Relaxed structures from a DFT study of these cases:
- tetrakis(ethylmethylamido)hafnium adsorbed on a full inhibitor layer of ethanol (bound by EtOH → C2H5O* + ½ H2; 5.7 per nm²) on bare Ru(0001)
- the reaction Hf(NEtMe)4 → C12H31HfN4* + H* (by C-H scission; Hf(NEtMe)4 = tetrakis(ethylmethylamido)hafnium) at a full inhibitor layer of ethanol (bound by EtOH → C2H5O* + ½ H2; 5.7 per nm²) on bare Ru(0001)
- the reaction [C2H5O]* + Hf(NEtMe)4 → NEtMe* + [C2H5O]Hf(NEtMe)3 (Hf(NEtMe)4 = tetrakis(ethylmethylamido)hafnium) at a full inhibitor layer of ethanol (bound by EtOH → C2H5O* + ½ H2; 5.7 per nm²) on bare Ru(0001)
- the reaction Hf(NEtMe)4 → Hf(NEtMe)3* + NEtMe* (Hf(NEtMe)4 = tetrakis(ethylmethylamido)hafnium) at a full inhibitor layer of ethanol (bound by EtOH → C2H5O* + ½ H2; 5.7 per nm²) on bare Ru(0001)
- tetrakis(ethylmethylamido)hafnium adsorbed on a full inhibitor layer of ethanol (bound by EtOH → C2H5O* + ½ H2; 5.7 per nm²), less one molecule per cell, on bare Ru(0001)
- the reaction Hf(NEtMe)4 → C12H31HfN4* + H* (by C-H scission; Hf(NEtMe)4 = tetrakis(ethylmethylamido)hafnium) at a full inhibitor layer of ethanol (bound by EtOH → C2H5O* + ½ H2; 5.7 per nm²), less one molecule per cell, on bare Ru(0001)
- the reaction Hf(NEtMe)4 → Hf(NEtMe)3* + NEtMe* (Hf(NEtMe)4 = tetrakis(ethylmethylamido)hafnium) at a full inhibitor layer of ethanol (bound by EtOH → C2H5O* + ½ H2; 5.7 per nm²), less one molecule per cell, on bare Ru(0001)
- the reaction [C2H5O]* + Hf(NEtMe)4 → NEtMe* + [C2H5O]Hf(NEtMe)3 (Hf(NEtMe)4 = tetrakis(ethylmethylamido)hafnium) at a full inhibitor layer of ethanol (bound by EtOH → C2H5O* + ½ H2; 5.7 per nm²), less one molecule per cell, on bare Ru(0001)

They can include metastable forms and reference structures, such as a clean host or a free molecule. Learned potentials proposed many of the starting structures, and made any amorphous part.

A slab (C19H48NO8Ru100), relaxed in r2SCAN+rVV10 with the first 50 atoms held:
176
Lattice="13.485 0 0 -6.7425 11.6784 0 0 0 30" pbc="T T F"
Ru 0 1.557 6
Ru 2.697 1.557 6
Ru 5.394 1.557 6
Ru 8.091 1.557 6
Ru 10.788 1.557 6
Ru -1.349 3.893 6
Ru 1.348 3.893 6
Ru 4.045 3.893 6
Ru 6.742 3.893 6
Ru 9.439 3.893 6
Ru -2.697 6.229 6
Ru 0 6.229 6
Ru 2.697 6.229 6
Ru 5.394 6.229 6
Ru 8.091 6.229 6
Ru -4.046 8.564 6
Ru -1.349 8.564 6
Ru 1.348 8.564 6
Ru 4.045 8.564 6
Ru 6.742 8.564 6
Ru -5.394 10.9 6
Ru -2.697 10.9 6
Ru 0 10.9 6
Ru 2.697 10.9 6
Ru 5.394 10.9 6
Ru 1.348 0.779 8.126
Ru 4.045 0.779 8.126
Ru 6.742 0.779 8.126
Ru 9.439 0.779 8.126
Ru 12.136 0.779 8.126
Ru 0 3.114 8.126
Ru 2.697 3.114 8.126
Ru 5.394 3.114 8.126
Ru 8.091 3.114 8.126
Ru 10.788 3.114 8.126
Ru -1.349 5.45 8.126
Ru 1.348 5.45 8.126
Ru 4.045 5.45 8.126
Ru 6.742 5.45 8.126
Ru 9.439 5.45 8.126
Ru -2.697 7.786 8.126
Ru 0 7.786 8.126
Ru 2.697 7.786 8.126
Ru 5.394 7.786 8.126
Ru 8.091 7.786 8.126
Ru -4.046 10.121 8.126
Ru -1.349 10.121 8.126
Ru 1.348 10.121 8.126
Ru 4.045 10.121 8.126
Ru 6.742 10.121 8.126
Ru -1.349 3.9 10.247
Ru 4.051 3.904 10.242
Ru 0.013 6.227 10.249
Ru 8.096 6.239 10.242
Ru 1.349 8.558 10.25
Ru 6.747 8.563 10.213
Ru -5.396 10.9 10.245
Ru -2.705 10.915 10.241
Ru -0.022 10.906 10.249
Ru 2.71 10.899 10.237
Ru 10.774 1.55 10.254
Ru -0.001 1.563 10.252
Ru 2.711 1.554 10.257
Ru 5.377 1.562 10.257
Ru 8.09 1.569 10.255
Ru 1.345 3.905 10.282
Ru 6.741 3.877 10.256
Ru 9.442 3.887 10.258
Ru -2.708 6.234 10.253
Ru 2.685 6.221 10.265
Ru 5.385 6.223 10.266
Ru -4.043 8.559 10.264
Ru -1.362 8.561 10.26
Ru 4.044 8.573 10.271
Ru 5.386 10.902 10.278
Ru 1.31 0.758 12.274
Ru 6.782 0.765 12.3
Ru 9.386 0.77 12.315
Ru 12.144 0.815 12.307
Ru -0.037 3.1 12.296
Ru 2.728 3.124 12.295
Ru 5.339 3.094 12.304
Ru 10.818 3.076 12.304
Ru 8.105 3.17 12.333
Ru 6.727 5.416 12.293
Ru 9.384 5.43 12.291
Ru -1.352 5.471 12.29
Ru 4.064 5.477 12.285
Ru -2.676 7.741 12.341
Ru 0.011 7.836 12.264
Ru 2.702 7.776 12.297
Ru 5.426 7.783 12.287
Ru 8.059 7.816 12.296
Ru -1.339 10.109 12.287
Ru 6.743 10.108 12.3
Ru -4.02 10.181 12.309
Ru 1.31 10.155 12.27
Ru 1.349 5.451 12.369
Ru 4.015 10.108 12.37
Ru 3.999 0.751 12.549
O 6.727 8.577 13.82
O -1.298 2.352 13.872
O 4.117 2.421 13.92
O 8.246 4.632 13.942
O 1.324 11.629 13.855
H -0.908 5.993 14.106
N -3.504 11.158 14.101
H 1.58 0.832 14.315
O -2.356 7.53 14.31
H 3.217 7.895 14.315
O 1.229 5.609 14.362
H -1.818 9.911 14.39
O 3.864 9.875 14.38
H 1.937 9.119 14.558
H 2.691 4.225 14.715
H -2.518 5.523 14.776
C -1.794 6.347 14.75
C 2.99 8.899 14.818
C 2.15 0.063 14.887
C -2.483 10.57 14.988
H 6.156 3.555 15.085
C 2.299 5.162 15.135
H 3.131 5.89 15.097
H 6.541 6.329 15.13
H 9.708 3.881 15.159
H 4.965 7.103 15.185
C 6.615 8.467 15.242
H -5.31 10.985 15.218
C -1.146 2.299 15.285
C 4.313 2.505 15.331
C 8.747 4.405 15.261
C 1.29 11.467 15.268
H 11.697 0.247 15.428
H 9.219 6.512 15.44
H -1.848 11.368 15.395
H 6.677 1.416 15.537
H -0.087 2.104 15.503
H 4.798 4.605 15.462
H 0.581 10.66 15.498
H 10.412 1.433 15.629
C 5.978 7.145 15.586
H 6.002 9.307 15.586
H 2.289 11.159 15.58
H 4.721 1.552 15.677
H 8.375 1.84 15.728
H -1.391 3.29 15.689
C 5.246 3.637 15.683
H 7.623 8.549 15.665
H -3.677 8.938 15.727
H 2.528 0.605 15.762
H 3.337 2.636 15.81
H 8.058 3.732 15.774
C 7.631 1.073 15.934
C 11.456 1.221 15.863
C 8.906 5.679 16.075
C -1.159 6.531 16.117
H -0.341 7.251 16.056
C -3.039 9.727 16.123
C 3.057 8.664 16.322
H -0.761 5.587 16.487
H 1.152 4.133 16.649
C 1.905 4.923 16.584
H 7.983 5.95 16.58
H 2.41 7.828 16.594
H -2.21 9.248 16.646
H 5.509 3.601 16.745
H 5.938 6.992 16.668
H 4.071 8.446 16.653
H 9.672 5.527 16.838
H -1.915 6.903 16.812
H -3.592 10.333 16.844
H 11.57 1.17 16.95
H 2.711 9.553 16.852
H 7.549 0.946 17.017
H 1.493 5.824 17.038
H 2.78 4.618 17.166

A molecule (C11H29HfN3O), relaxed in r2SCAN+rVV10:
45
C11H29HfN3O
C -2.88 -0.618 -2.762
C -1.471 -0.996 -3.178
O -0.535 -0.649 -2.199
H -3.148 -1.118 -1.828
H -3.603 -0.906 -3.529
H -2.955 0.459 -2.603
H -1.414 -2.076 -3.371
H -1.208 -0.49 -4.116
Hf 0.113 -0.424 -0.387
C 1.492 3.425 0.437
C 1.782 1.958 0.746
N 1.513 1.048 -0.353
C 2.401 1.23 -1.486
H 0.458 3.549 0.11
H 2.144 3.807 -0.35
H 1.65 4.043 1.324
H 2.834 1.858 1.061
H 1.173 1.647 1.603
H 2.271 2.2 -1.984
H 2.217 0.46 -2.241
H 3.457 1.153 -1.184
C -2.128 2.362 1.577
C -2.131 1.264 0.516
N -1.393 0.064 0.886
C -1.967 -0.651 2.005
H -1.106 2.625 1.855
H -2.655 2.044 2.477
H -2.625 3.258 1.202
H -3.173 1.008 0.262
H -1.689 1.671 -0.407
H -1.441 -1.596 2.149
H -3.032 -0.875 1.837
H -1.898 -0.092 2.947
C 2.999 -1.529 1.348
C 2.053 -2.653 0.972
N 0.853 -2.179 0.32
C -0.06 -3.268 0.016
H 3.88 -1.925 1.854
H 2.511 -0.818 2.019
H 3.325 -0.978 0.464
H 1.777 -3.215 1.88
H 2.576 -3.375 0.323
H -0.379 -3.799 0.925
H 0.385 -4.008 -0.665
H -0.972 -2.894 -0.47

A slab (C28H72HfN4O8Ru100), relaxed in r2SCAN+rVV10 with the first 50 atoms held:
213
Lattice="13.485 0 0 -6.7425 11.6784 0 0 0 30" pbc="T T F"
Ru 0 1.557 6
Ru 2.697 1.557 6
Ru 5.394 1.557 6
Ru 8.091 1.557 6
Ru 10.788 1.557 6
Ru -1.349 3.893 6
Ru 1.348 3.893 6
Ru 4.045 3.893 6
Ru 6.742 3.893 6
Ru 9.439 3.893 6
Ru -2.697 6.229 6
Ru 0 6.229 6
Ru 2.697 6.229 6
Ru 5.394 6.229 6
Ru 8.091 6.229 6
Ru -4.046 8.564 6
Ru -1.349 8.564 6
Ru 1.348 8.564 6
Ru 4.045 8.564 6
Ru 6.742 8.564 6
Ru -5.394 10.9 6
Ru -2.697 10.9 6
Ru 0 10.9 6
Ru 2.697 10.9 6
Ru 5.394 10.9 6
Ru 1.348 0.779 8.126
Ru 4.045 0.779 8.126
Ru 6.742 0.779 8.126
Ru 9.439 0.779 8.126
Ru 12.136 0.779 8.126
Ru 0 3.114 8.126
Ru 2.697 3.114 8.126
Ru 5.394 3.114 8.126
Ru 8.091 3.114 8.126
Ru 10.788 3.114 8.126
Ru -1.349 5.45 8.126
Ru 1.348 5.45 8.126
Ru 4.045 5.45 8.126
Ru 6.742 5.45 8.126
Ru 9.439 5.45 8.126
Ru -2.697 7.786 8.126
Ru 0 7.786 8.126
Ru 2.697 7.786 8.126
Ru 5.394 7.786 8.126
Ru 8.091 7.786 8.126
Ru -4.046 10.121 8.126
Ru -1.349 10.121 8.126
Ru 1.348 10.121 8.126
Ru 4.045 10.121 8.126
Ru 6.742 10.121 8.126
Ru 0.021 1.55 10.24
Ru 2.68 1.551 10.244
Ru 10.776 1.554 10.247
Ru -1.354 3.904 10.245
Ru 4.055 3.905 10.242
Ru 0.003 6.226 10.227
Ru 8.094 6.239 10.244
Ru -4.055 8.553 10.237
Ru -1.331 8.564 10.248
Ru -0.005 10.898 10.245
Ru 2.717 10.887 10.246
Ru 5.404 1.554 10.254
Ru 8.088 1.568 10.258
Ru 1.354 3.901 10.278
Ru 6.738 3.885 10.253
Ru 9.439 3.888 10.254
Ru -2.697 6.216 10.278
Ru 2.699 6.221 10.27
Ru 5.39 6.225 10.268
Ru 1.344 8.561 10.265
Ru 4.053 8.574 10.256
Ru 6.744 8.56 10.259
Ru -5.39 10.909 10.27
Ru -2.693 10.906 10.251
Ru 5.386 10.888 10.272
Ru 6.778 0.75 12.311
Ru 4.045 0.821 12.296
Ru 9.394 0.764 12.301
Ru 12.122 0.826 12.275
Ru -0.024 3.085 12.287
Ru 2.742 3.109 12.295
Ru 5.349 3.097 12.314
Ru 10.835 3.092 12.31
Ru 8.091 3.151 12.319
Ru 6.772 5.447 12.319
Ru 9.418 5.431 12.307
Ru -1.329 5.468 12.311
Ru 1.345 5.457 12.331
Ru 4.039 5.472 12.301
Ru 5.414 7.748 12.297
Ru -2.718 7.814 12.29
Ru 0.016 7.754 12.319
Ru 2.732 7.782 12.301
Ru 8.064 7.785 12.294
Ru -4.008 10.084 12.284
Ru -1.381 10.086 12.308
Ru 1.322 10.147 12.288
Ru 6.754 10.106 12.3
Ru 1.341 0.737 12.369
Ru 4.047 10.093 12.368
O -1.319 2.351 13.836
O -0.05 6.201 13.844
O 4.007 2.386 13.877
O 8.103 4.682 13.87
O -2.663 9.329 13.862
O 1.338 11.641 13.853
H 2.914 8.221 14.334
H 6.685 10.574 14.324
O 1.25 0.539 14.367
O 3.978 10.025 14.366
H 5.407 7.791 14.648
H -5.077 10.215 14.67
C -5.862 10.972 14.85
C 3.572 8.871 15.003
H 4.814 4.535 15.138
H 3.045 4.633 15.113
H -1.584 11.328 15.214
H 11.211 0.394 15.329
C -1.297 2.31 15.259
C 3.823 2.629 15.271
C 8.168 4.808 15.285
C -0.203 6.145 15.263
H 7.312 6.779 15.326
H 9.084 6.751 15.26
C -2.535 9.414 15.276
C 1.247 11.588 15.274
H 6.49 1.438 15.362
H 10.128 1.788 15.44
H -3.332 11.414 15.435
H -0.303 1.954 15.548
H 8.132 2.038 15.544
H 2.851 2.204 15.548
H -1.226 6.464 15.496
C 4.729 8.023 15.488
H 0.578 10.758 15.533
H -1.437 3.336 15.621
C 3.896 4.112 15.565
H 9.071 4.283 15.624
H -0.093 5.097 15.566
H 0.723 8.053 15.6
H -1.635 8.854 15.559
H 7.292 4.301 15.711
C 8.203 6.263 15.693
H 1.828 6.675 15.714
H -3.404 8.918 15.729
C -2.434 10.856 15.713
H 2.245 11.358 15.658
C 7.463 1.219 15.809
C 11.097 1.397 15.754
H 4.604 2.088 15.817
H 2.902 9.119 15.845
C 0.816 7.019 15.946
H 4.388 7.073 15.909
H 5.309 8.565 16.239
C -6.185 11.001 16.336
H 6.4 11.579 16.544
H 3.895 4.298 16.643
H 7.153 9.984 16.708
H 11.108 1.325 16.845
H 8.243 6.357 16.782
H -2.291 10.921 16.796
H 7.359 1.183 16.898
H -5.346 11.449 16.876
H 0.845 3.135 17.029
H 0.672 6.992 17.029
H -2.716 5.679 17.065
H -1.668 7.812 17.537
H 1.41 4.688 17.655
H 9.914 3.502 17.848
H -1.803 3.48 17.89
C 1.32 3.618 17.897
H 3.021 7.205 17.919
H 2.346 3.233 17.968
C -2.676 5.443 18.143
C 10.793 3.937 18.328
H -0.303 1.598 18.567
H 9.882 5.87 18.568
C -1.616 7.525 18.597
H 4.599 6.941 18.677
H 2.147 1.136 18.84
N -1.53 6.086 18.756
C 3.557 7.208 18.87
H -0.742 8.024 19.024
N 0.559 3.43 19.118
H -2.514 7.936 19.086
H 3.545 8.228 19.26
C 0.252 2.045 19.411
H 10.765 3.664 19.388
H 3.022 5.208 19.445
C 1.476 1.181 19.701
C 2.919 6.222 19.845
H 1.175 0.158 19.936
Hf -0.068 5.199 19.889
N 1.514 6.471 20.112
H -0.421 2.022 20.274
H 1.481 8.598 20.318
H 2.04 1.579 20.547
H 3.484 6.237 20.793
C 1.284 7.678 20.885
H -2.902 5.454 21.058
H 0.242 7.725 21.221
N -0.986 4.86 21.689
H 1.915 7.705 21.788
H 1.361 3.46 21.881
C -2.395 5.083 21.95
H 10.585 4.158 22.271
H 1.689 5.103 22.445
C 1.176 4.171 22.692
H -2.546 5.823 22.752
C -0.314 4.397 22.891
H -0.78 3.459 23.235
H 1.627 3.764 23.598
H -0.464 5.122 23.709

A slab (C28H72HfN4O8Ru100), relaxed in r2SCAN+rVV10 with the first 50 atoms held:
213
Lattice="13.485 0 0 -6.7425 11.6784 0 0 0 30" pbc="T T F"
Ru 0 1.557 6
Ru 2.697 1.557 6
Ru 5.394 1.557 6
Ru 8.091 1.557 6
Ru 10.788 1.557 6
Ru -1.349 3.893 6
Ru 1.348 3.893 6
Ru 4.045 3.893 6
Ru 6.742 3.893 6
Ru 9.439 3.893 6
Ru -2.697 6.229 6
Ru 0 6.229 6
Ru 2.697 6.229 6
Ru 5.394 6.229 6
Ru 8.091 6.229 6
Ru -4.046 8.564 6
Ru -1.349 8.564 6
Ru 1.348 8.564 6
Ru 4.045 8.564 6
Ru 6.742 8.564 6
Ru -5.394 10.9 6
Ru -2.697 10.9 6
Ru 0 10.9 6
Ru 2.697 10.9 6
Ru 5.394 10.9 6
Ru 1.348 0.779 8.126
Ru 4.045 0.779 8.126
Ru 6.742 0.779 8.126
Ru 9.439 0.779 8.126
Ru 12.136 0.779 8.126
Ru 0 3.114 8.126
Ru 2.697 3.114 8.126
Ru 5.394 3.114 8.126
Ru 8.091 3.114 8.126
Ru 10.788 3.114 8.126
Ru -1.349 5.45 8.126
Ru 1.348 5.45 8.126
Ru 4.045 5.45 8.126
Ru 6.742 5.45 8.126
Ru 9.439 5.45 8.126
Ru -2.697 7.786 8.126
Ru 0 7.786 8.126
Ru 2.697 7.786 8.126
Ru 5.394 7.786 8.126
Ru 8.091 7.786 8.126
Ru -4.046 10.121 8.126
Ru -1.349 10.121 8.126
Ru 1.348 10.121 8.126
Ru 4.045 10.121 8.126
Ru 6.742 10.121 8.126
Ru 0.017 1.544 10.244
Ru 2.681 1.551 10.249
Ru -1.354 3.908 10.248
Ru 4.051 3.902 10.245
Ru 0.002 6.227 10.223
Ru 8.092 6.239 10.243
Ru -4.057 8.559 10.242
Ru -1.332 8.566 10.248
Ru 4.043 8.563 10.243
Ru 6.748 8.554 10.246
Ru -0.004 10.897 10.249
Ru 2.702 10.895 10.246
Ru 5.407 1.553 10.26
Ru 8.089 1.569 10.262
Ru 10.777 1.55 10.252
Ru 1.357 3.899 10.27
Ru 6.74 3.886 10.254
Ru 9.44 3.885 10.252
Ru -2.693 6.216 10.279
Ru 2.706 6.22 10.259
Ru 5.393 6.221 10.276
Ru 1.343 8.567 10.26
Ru -5.394 10.911 10.298
Ru -2.693 10.906 10.256
Ru 5.388 10.902 10.255
Ru 6.782 0.749 12.321
Ru 9.406 0.745 12.312
Ru 4.055 0.826 12.3
Ru 12.121 0.817 12.299
Ru -0.028 3.093 12.277
Ru 2.741 3.124 12.301
Ru 5.356 3.097 12.315
Ru 10.834 3.091 12.308
Ru 8.091 3.155 12.322
Ru 6.774 5.448 12.314
Ru 9.421 5.426 12.3
Ru -1.326 5.471 12.318
Ru 1.355 5.457 12.322
Ru 4.029 5.488 12.308
Ru -2.721 7.816 12.291
Ru 0.026 7.758 12.317
Ru 2.706 7.781 12.284
Ru 5.379 7.798 12.326
Ru 8.085 7.78 12.292
Ru -4.01 10.087 12.298
Ru -1.382 10.084 12.313
Ru 1.352 10.132 12.311
Ru 4.083 10.081 12.313
Ru 6.724 10.09 12.294
Ru 1.349 0.764 12.388
O -1.319 2.388 13.844
O 0.036 6.217 13.843
O 4.029 2.402 13.875
O 8.125 4.685 13.881
O -2.681 9.314 13.864
O 5.249 9.293 13.895
O 1.364 11.628 13.865
O 1.427 0.803 14.378
H -5.342 10.488 14.914
H 6.573 11.285 14.901
H 3.197 4.672 15.123
H 8.235 6.981 15.11
C -1.23 2.603 15.246
H 4.959 4.511 15.177
H -3.622 6.306 15.229
C -5.849 11.443 15.151
C 3.895 2.64 15.274
C 8.287 4.844 15.284
C 0.166 6.216 15.264
H 2.214 6.87 15.274
H 3.91 8.695 15.329
C 4.914 9.134 15.267
C -2.586 9.375 15.279
H -1.395 11.149 15.266
C 1.381 11.582 15.287
H 8.176 2.041 15.448
H -1.431 3.666 15.43
H 1.032 8.182 15.373
H -3.13 11.45 15.359
H 6.563 1.352 15.536
H -0.198 2.381 15.536
H 5.925 7.259 15.52
H 10.254 1.945 15.628
H 2.919 2.243 15.571
C 4.022 4.115 15.583
H 8.977 4.066 15.637
H 0.387 5.188 15.574
C 8.839 6.214 15.603
H -1.768 8.71 15.587
H 0.76 10.735 15.608
H 2.411 11.387 15.607
H -0.806 6.502 15.685
C 1.253 7.164 15.71
H -3.521 8.987 15.704
H 4.876 10.131 15.726
C -2.328 10.797 15.712
H 11.478 0.677 15.786
C 7.6 1.204 15.846
H 4.675 2.068 15.79
H 7.312 4.68 15.761
H 6.936 8.685 15.819
C 11.266 1.731 15.978
C 5.938 8.264 15.953
C 1.029 0.052 16.639
H 4.005 4.286 16.663
H 8.826 6.401 16.681
H 1.336 7.158 16.801
H -2.254 10.87 16.801
H 2.073 0.221 16.907
H 0.457 0.936 16.927
H 7.655 1.216 16.937
H 5.73 8.192 17.022
H 11.311 1.91 17.056
H 0.755 3.373 17.238
H -2.201 6.763 17.208
H -6.085 10.883 17.223
H -0.643 8.525 17.582
H -1.548 4.397 17.718
H 1.666 4.8 17.744
H 10.188 4.64 17.835
H 3.719 6.727 17.839
H 2.299 3.196 18.091
C 1.372 3.785 18.052
C -2.131 6.41 18.249
C -2.335 4.906 18.278
H 5.245 6.227 18.586
C -0.668 8.25 18.648
C 4.29 6.725 18.771
N -0.87 6.824 18.829
H -2.967 6.906 18.777
H -0.548 2.149 18.935
H 4.503 7.762 19.037
H 0.28 8.574 19.084
H -1.474 8.839 19.114
H 1.782 1.247 19.18
N 0.662 3.82 19.316
H -2.322 4.516 19.301
H 3.361 4.97 19.595
C 0.117 2.542 19.724
C 3.514 6.018 19.877
Hf 0.398 5.71 19.999
C 1.17 1.486 20.051
N 2.221 6.612 20.166
H 2.68 8.7 20.18
H 0.692 0.561 20.379
H -0.511 2.711 20.605
H 1.83 1.835 20.847
H 4.127 6.002 20.795
C 2.313 7.895 20.833
H -2.368 6.369 21.092
H 1.329 8.207 21.201
H 2.982 7.847 21.706
N -0.554 5.575 21.806
C -1.933 5.978 22.013
H 1.588 3.899 22.112
H -2.554 5.133 22.351
H 2.109 5.502 22.644
H -2.015 6.763 22.78
C 1.472 4.652 22.898
C 0.02 5.073 23.041
H -0.574 4.214 23.397
H 1.838 4.218 23.83
H -0.061 5.837 23.832

A slab (C16H40O8Ru100), relaxed in r2SCAN+rVV10 with the first 50 atoms held:
164
Lattice="13.485 0 0 -6.7425 11.6784 0 0 0 25" pbc="T T F"
Ru 0 1.557 6
Ru 2.697 1.557 6
Ru 5.394 1.557 6
Ru 8.091 1.557 6
Ru 10.788 1.557 6
Ru -1.349 3.893 6
Ru 1.348 3.893 6
Ru 4.045 3.893 6
Ru 6.742 3.893 6
Ru 9.439 3.893 6
Ru -2.697 6.229 6
Ru 0 6.229 6
Ru 2.697 6.229 6
Ru 5.394 6.229 6
Ru 8.091 6.229 6
Ru -4.046 8.564 6
Ru -1.349 8.564 6
Ru 1.348 8.564 6
Ru 4.045 8.564 6
Ru 6.742 8.564 6
Ru -5.394 10.9 6
Ru -2.697 10.9 6
Ru 0 10.9 6
Ru 2.697 10.9 6
Ru 5.394 10.9 6
Ru 1.348 0.779 8.126
Ru 4.045 0.779 8.126
Ru 6.742 0.779 8.126
Ru 9.439 0.779 8.126
Ru 12.136 0.779 8.126
Ru 0 3.114 8.126
Ru 2.697 3.114 8.126
Ru 5.394 3.114 8.126
Ru 8.091 3.114 8.126
Ru 10.788 3.114 8.126
Ru -1.349 5.45 8.126
Ru 1.348 5.45 8.126
Ru 4.045 5.45 8.126
Ru 6.742 5.45 8.126
Ru 9.439 5.45 8.126
Ru -2.697 7.786 8.126
Ru 0 7.786 8.126
Ru 2.697 7.786 8.126
Ru 5.394 7.786 8.126
Ru 8.091 7.786 8.126
Ru -4.046 10.121 8.126
Ru -1.349 10.121 8.126
Ru 1.348 10.121 8.126
Ru 4.045 10.121 8.126
Ru 6.742 10.121 8.126
Ru 0.019 1.545 10.245
Ru 2.68 1.551 10.249
Ru -1.354 3.908 10.247
Ru 4.052 3.903 10.245
Ru 0.002 6.227 10.222
Ru 8.091 6.239 10.243
Ru -4.057 8.558 10.242
Ru -1.331 8.566 10.247
Ru 4.044 8.564 10.243
Ru 6.748 8.553 10.246
Ru -0.004 10.897 10.248
Ru 2.704 10.895 10.246
Ru 5.407 1.554 10.258
Ru 8.088 1.57 10.262
Ru 10.777 1.551 10.252
Ru 1.356 3.899 10.271
Ru 6.74 3.886 10.255
Ru 9.44 3.885 10.252
Ru -2.694 6.217 10.277
Ru 2.706 6.22 10.259
Ru 5.394 6.22 10.277
Ru 1.343 8.567 10.26
Ru -5.393 10.911 10.298
Ru -2.693 10.906 10.255
Ru 5.387 10.902 10.256
Ru 6.782 0.749 12.319
Ru 9.405 0.746 12.313
Ru 4.055 0.826 12.298
Ru 12.119 0.817 12.299
Ru -0.028 3.093 12.278
Ru 2.743 3.12 12.3
Ru 5.356 3.099 12.316
Ru 10.836 3.09 12.308
Ru 8.092 3.158 12.322
Ru 6.773 5.449 12.315
Ru 9.419 5.426 12.3
Ru -1.328 5.47 12.314
Ru 1.352 5.458 12.322
Ru 4.028 5.487 12.308
Ru -2.722 7.816 12.289
Ru 0.025 7.757 12.315
Ru 2.704 7.78 12.283
Ru 5.376 7.801 12.328
Ru 8.083 7.78 12.292
Ru -4.006 10.086 12.299
Ru -1.38 10.085 12.313
Ru 1.352 10.131 12.31
Ru 4.088 10.08 12.315
Ru 6.73 10.092 12.291
Ru 1.347 0.761 12.391
O 0.01 6.212 13.844
O -1.318 2.396 13.851
O 4.025 2.399 13.875
O 8.136 4.689 13.884
O -2.675 9.316 13.866
O 5.223 9.272 13.913
O 1.358 11.632 13.862
O 1.4 0.772 14.379
H -5.454 10.457 14.91
H 6.493 11.317 14.884
H 3.128 4.641 15.068
C -5.926 11.432 15.144
H -3.616 6.326 15.164
H 8.226 6.976 15.221
H 3.753 8.702 15.224
H -1.459 11.214 15.239
C -1.26 2.626 15.254
C 3.846 2.624 15.273
H 4.882 4.515 15.272
C 8.334 4.829 15.285
C 0.083 6.223 15.268
H 2.107 6.937 15.349
C 4.785 9.074 15.251
C -2.603 9.409 15.282
H -3.203 11.47 15.312
C 1.342 11.607 15.285
H 8.164 2.066 15.418
H -1.5 3.683 15.426
H 5.71 7.149 15.435
H 0.885 8.215 15.372
H 6.539 1.401 15.471
H 2.873 2.199 15.538
H 10.242 1.903 15.594
H -0.227 2.444 15.568
C 3.922 4.099 15.595
H 9.039 4.052 15.607
H 0.33 5.207 15.597
C 8.882 6.197 15.619
H -0.914 6.479 15.65
H -1.777 8.77 15.621
H 0.705 10.773 15.603
H 2.363 11.406 15.631
C 1.123 7.212 15.739
H -3.539 9.013 15.697
C -2.387 10.847 15.685
H 11.501 0.68 15.803
C 7.565 1.244 15.811
H 4.626 2.07 15.807
H 7.374 4.648 15.784
H 4.778 10.05 15.755
C 11.25 1.729 15.974
C 5.692 8.104 15.97
H 6.71 8.494 16.015
C 0.949 0.029 16.634
H 3.807 4.263 16.67
H 8.964 6.325 16.703
H 1.168 7.229 16.831
H -2.324 10.946 16.773
H 1.997 0.128 16.922
H 0.431 0.948 16.915
H 7.591 1.271 16.904
H 11.261 1.923 17.05
H 5.337 7.931 16.99
H -6.229 10.883 17.206
